Relaxed crystal structures

KBC7 (P-6m2), relaxed in r2SCAN:
{"group": "P-6m2", "cell": {"a": 5.046, "c": 5.346}, "sites": [["K", "1a", 0, 0, 0], ["B", "1d", "1/3", "2/3", 0.5], ["C", "1f", "2/3", "1/3", 0.5], ["C", "3k", 0.1628, 0.8372, 0.5], ["C", "3k", 0.8348, 0.1652, 0.5]]}

CsBC7 (P-6m2), relaxed in r2SCAN:
{"group": "P-6m2", "cell": {"a": 5.047, "c": 6.028}, "sites": [["Cs", "1a", 0, 0, 0], ["B", "1d", "1/3", "2/3", 0.5], ["C", "1f", "2/3", "1/3", 0.5], ["C", "3k", 0.1627, 0.8373, 0.5], ["C", "3k", 0.8349, 0.1651, 0.5]]}

RbBC7 (P-6m2), relaxed in r2SCAN:
{"group": "P-6m2", "cell": {"a": 5.047, "c": 5.664}, "sites": [["Rb", "1a", 0, 0, 0], ["B", "1d", "1/3", "2/3", 0.5], ["C", "1f", "2/3", "1/3", 0.5], ["C", "3k", 0.1627, 0.8373, 0.5], ["C", "3k", 0.8349, 0.1651, 0.5]]}

KBC7 (Amm2), relaxed in r2SCAN:
{"group": "Amm2", "cell": {"a": 5.358, "b": 5.045, "c": 8.741}, "sites": [["K", "2a", 0, 0, 0.495], ["B", "2b", 0.5, 0, 0.3104], ["C", "2b", 0.5, 0, 0.6446], ["C", "2b", 0.5, 0, 0.1401], ["C", "2b", 0.5, 0, 0.8127], ["C", "4e", 0.5, 0.2438, 0.8962], ["C", "4e", 0.5, 0.2469, 0.0601]]}
